Relaxed point defects in Ta2CN (P63/mmc)

Each is one defect in a periodic cell, named by the atoms that it adds and removes. Nearby atoms may have rearranged, and its site needn't be the most stable one. Unless it was free, the lattice is the bulk crystal's, which may come from another functional.

Cu in place of one Ta atom (C24CuN24Ta47), relaxed in r2SCAN:
96
Lattice="-9.0237 -5.2098 0 9.0237 -5.2098 0 0 0 11.1501" pbc="T T T"
C -6.025 -5.201 0.015
C -3.001 -5.207 0.01
C 0.003 -5.222 0.015
C 3.007 -5.207 0.009
C 6.03 -5.202 0.015
C -4.51 -2.607 0.009
C -1.504 -2.601 0.01
C 1.51 -2.601 0.01
C 4.515 -2.607 0.01
Cu 0.003 -8.682 1.052
Ta -2.99 -8.644 1.324
Ta 2.995 -8.644 1.324
Ta -4.523 -6.069 1.345
Ta -1.527 -6.109 1.324
Ta 1.532 -6.109 1.324
Ta 4.529 -6.069 1.345
Ta -3.005 -3.472 1.341
Ta 0.003 -3.488 1.345
Ta 3.01 -3.472 1.341
Ta -1.461 -0.872 1.324
Ta 1.466 -0.873 1.324
N -4.528 -7.802 2.798
N 4.533 -7.801 2.798
N -1.629 -7.74 2.848
N 1.633 -7.741 2.847
N -6.035 -5.196 2.774
N -3.025 -5.198 2.798
N 0.003 -5.233 2.774
N 3.03 -5.199 2.798
N 6.04 -5.196 2.774
N -1.501 -2.626 2.798
N 1.506 -2.625 2.798
N 0.002 -0.145 2.848
Ta 0.002 -8.682 4.127
Ta -3.006 -8.675 4.246
Ta 3.01 -8.675 4.246
Ta -1.508 -6.081 4.246
Ta 1.512 -6.081 4.246
Ta -3.005 -3.472 4.245
Ta 3.01 -3.472 4.245
Ta -1.495 -0.871 4.246
Ta 1.5 -0.87 4.246
Ta -4.525 -6.068 4.258
Ta 4.529 -6.068 4.258
Ta 0.003 -3.489 4.258
C 0.003 -10.403 5.555
C -4.511 -7.812 5.582
C -1.488 -7.821 5.555
C 1.493 -7.821 5.555
C -6.013 -5.208 5.582
C -3.008 -5.207 5.582
C 0.003 -5.209 5.582
C 3.013 -5.207 5.582
C 6.019 -5.208 5.583
C -4.507 -2.602 5.582
C -1.501 -2.606 5.582
C 1.506 -2.606 5.582
Ta -1.493 -9.545 6.901
Ta 1.498 -9.545 6.901
Ta 0.003 -6.954 6.901
Ta -6.012 -6.944 6.913
Ta -2.998 -6.949 6.903
Ta 3.004 -6.949 6.903
Ta 6.017 -6.945 6.913
Ta -4.509 -4.341 6.913
Ta -1.5 -4.339 6.913
Ta 1.506 -4.339 6.913
Ta 4.514 -4.341 6.913
Ta 0.003 -1.727 6.903
N -1.505 -7.811 8.366
N 1.511 -7.811 8.366
N -6.015 -5.207 8.366
N -3.001 -5.205 8.363
N 0.003 -5.211 8.366
N 3.006 -5.205 8.362
N 6.021 -5.207 8.366
N -4.508 -2.609 8.362
N -1.507 -2.602 8.363
N 1.512 -2.602 8.363
N 4.513 -2.609 8.363
N 0.003 -0.003 8.366
Ta -1.492 -9.544 9.83
Ta 1.497 -9.544 9.83
Ta 0.003 -6.956 9.83
Ta -6.013 -6.943 9.828
Ta -3.02 -6.936 9.816
Ta 3.025 -6.936 9.815
Ta 6.019 -6.943 9.828
Ta -4.511 -4.341 9.828
Ta -1.5 -4.341 9.828
Ta 1.505 -4.341 9.828
Ta 4.516 -4.341 9.828
Ta 0.003 -1.752 9.816
C -1.536 -7.793 11.143
C 1.542 -7.793 11.143
C 0.003 -0.039 11.143

Cu in place of one C atom (C23CuN24Ta48), relaxed in r2SCAN:
96
Lattice="-9.0237 -5.2098 0 9.0237 -5.2098 0 0 0 11.1501" pbc="T T T"
C -1.521 -7.786 0
C 1.521 -7.786 0
C -5.983 -5.21 0
C -3.008 -5.21 0
C 0 -5.21 0
C 3.008 -5.21 0
C 5.983 -5.21 0
C -4.512 -2.605 0
C -1.521 -2.634 0
C 1.521 -2.634 0
C 4.512 -2.605 0
Cu 0 0 0
Ta -4.496 -6.089 1.333
Ta -1.503 -6.059 1.333
Ta 1.503 -6.059 1.333
Ta 4.496 -6.089 1.333
Ta -6.027 -3.48 1.326
Ta -3.025 -3.482 1.333
Ta 0 -3.46 1.326
Ta 3.025 -3.482 1.333
Ta 6.027 -3.48 1.326
Ta 0 -8.54 1.387
Ta -1.628 -0.94 1.387
Ta 1.628 -0.94 1.387
N -1.511 -7.8 2.808
N 1.511 -7.8 2.808
N -6 -5.211 2.808
N -3.008 -5.21 2.794
N 0 -5.2 2.796
N 3.008 -5.21 2.794
N 6 -5.211 2.808
N -4.521 -2.61 2.796
N -1.513 -2.618 2.808
N 1.513 -2.618 2.808
N 4.521 -2.61 2.796
N 0 0 2.785
Ta -4.507 -6.078 4.247
Ta -1.506 -6.074 4.247
Ta 1.506 -6.074 4.247
Ta 4.507 -6.078 4.247
Ta -6.013 -3.472 4.246
Ta -3.01 -3.477 4.247
Ta 0 -3.476 4.246
Ta 3.01 -3.477 4.247
Ta 6.013 -3.472 4.246
Ta 0 -8.688 4.254
Ta -1.499 -0.866 4.254
Ta 1.499 -0.866 4.254
C -1.505 -7.812 5.575
C 1.505 -7.812 5.575
C -6.013 -5.21 5.575
C -3.008 -5.21 5.575
C 0 -5.21 5.575
C 3.008 -5.21 5.575
C 6.013 -5.21 5.575
C -4.512 -2.605 5.575
C -1.505 -2.607 5.575
C 1.505 -2.607 5.575
C 4.512 -2.605 5.575
C 0 0 5.575
Ta -3.01 -6.942 6.903
Ta 0 -6.943 6.904
Ta 3.01 -6.942 6.903
Ta -7.524 -4.344 6.896
Ta -4.507 -4.342 6.903
Ta -1.506 -4.346 6.903
Ta 1.506 -4.346 6.903
Ta 4.507 -4.342 6.903
Ta 7.524 -4.344 6.896
Ta -3.011 -1.738 6.904
Ta 0 -1.731 6.896
Ta 3.011 -1.738 6.904
N -1.513 -7.801 8.342
N 1.513 -7.801 8.342
N -6 -5.209 8.342
N 6 -5.209 8.342
N -1.511 -2.619 8.342
N 1.511 -2.619 8.342
N -3.008 -5.21 8.356
N 0 -5.22 8.354
N 3.008 -5.21 8.356
N -4.503 -2.6 8.354
N 4.503 -2.6 8.354
N 0 0 8.365
Ta 0 -6.959 9.824
Ta -3.025 -6.938 9.817
Ta 3.025 -6.938 9.817
Ta -1.503 -4.36 9.817
Ta 1.503 -4.36 9.817
Ta -7.396 -4.27 9.763
Ta -4.496 -4.331 9.817
Ta 4.496 -4.331 9.817
Ta 7.396 -4.27 9.763
Ta 0 -1.88 9.763
Ta -2.997 -1.73 9.824
Ta 2.997 -1.73 9.824

Cu in place of one N atom (C24CuN23Ta48), relaxed in r2SCAN:
96
Lattice="-9.0237 -5.2098 0 9.0237 -5.2098 0 0 0 11.1501" pbc="T T T"
C 0 0 0.026
Ta 0 -8.573 1.245
Ta -1.599 -0.923 1.245
Ta 1.599 -0.923 1.245
Ta -4.488 -6.084 1.336
Ta -1.511 -6.055 1.336
Ta 1.511 -6.055 1.336
Ta 4.488 -6.084 1.336
Ta -6.017 -3.474 1.34
Ta -3.025 -3.491 1.336
Ta 0 -3.472 1.34
Ta 3.025 -3.491 1.336
Ta 6.017 -3.474 1.34
N -1.505 -7.757 2.788
N 1.505 -7.757 2.788
N -5.965 -5.238 2.788
N -3.008 -5.21 2.788
N 0 -5.184 2.788
N 3.008 -5.21 2.788
N 5.965 -5.238 2.788
N -4.535 -2.618 2.788
N -1.554 -2.635 2.788
N 1.554 -2.635 2.788
N 4.535 -2.618 2.788
Cu 0 0 2.788
Ta -4.488 -6.084 4.239
Ta -1.511 -6.055 4.239
Ta 1.511 -6.055 4.239
Ta 4.488 -6.084 4.239
Ta -6.017 -3.474 4.235
Ta -3.025 -3.491 4.239
Ta 0 -3.472 4.235
Ta 3.025 -3.491 4.239
Ta 6.017 -3.474 4.235
Ta 0 -8.573 4.33
Ta -1.599 -0.923 4.33
Ta 1.599 -0.923 4.33
C 0 0 5.549
C -1.523 -7.795 5.596
C 1.523 -7.795 5.596
C -5.989 -5.203 5.596
C -3.008 -5.21 5.584
C 0 -5.195 5.576
C 3.008 -5.21 5.584
C 5.989 -5.203 5.596
C -4.524 -2.612 5.576
C -1.511 -2.631 5.596
C 1.511 -2.631 5.596
C 4.524 -2.612 5.576
Ta -3.012 -6.945 6.912
Ta 0 -6.937 6.913
Ta 3.012 -6.945 6.912
Ta -7.519 -4.341 6.897
Ta -4.509 -4.339 6.912
Ta -1.503 -4.346 6.912
Ta 1.503 -4.346 6.912
Ta 4.509 -4.339 6.912
Ta 7.519 -4.341 6.897
Ta -3.016 -1.741 6.913
Ta 0 -1.737 6.897
Ta 3.016 -1.741 6.913
N -1.49 -7.821 8.363
N 1.49 -7.821 8.363
N -6.028 -5.219 8.363
N -3.008 -5.21 8.363
N 0 -5.2 8.363
N 3.008 -5.21 8.363
N 6.028 -5.219 8.363
N -4.521 -2.61 8.363
N -1.506 -2.59 8.363
N 1.506 -2.59 8.363
N 4.521 -2.61 8.363
N 0 0 8.363
Ta -3.012 -6.945 9.814
Ta 0 -6.937 9.812
Ta 3.012 -6.945 9.814
Ta -7.519 -4.341 9.828
Ta -4.509 -4.339 9.814
Ta -1.503 -4.346 9.814
Ta 1.503 -4.346 9.814
Ta 4.509 -4.339 9.814
Ta 7.519 -4.341 9.828
Ta -3.016 -1.741 9.812
Ta 0 -1.737 9.828
Ta 3.016 -1.741 9.812
C -1.523 -7.795 11.129
C 1.523 -7.795 11.129
C -5.989 -5.203 11.129
C -3.008 -5.21 11.141
C 0 -5.195 11.149
C 3.008 -5.21 11.141
C 5.989 -5.203 11.129
C -4.524 -2.612 11.149
C -1.511 -2.631 11.129
C 1.511 -2.631 11.129
C 4.524 -2.612 11.149
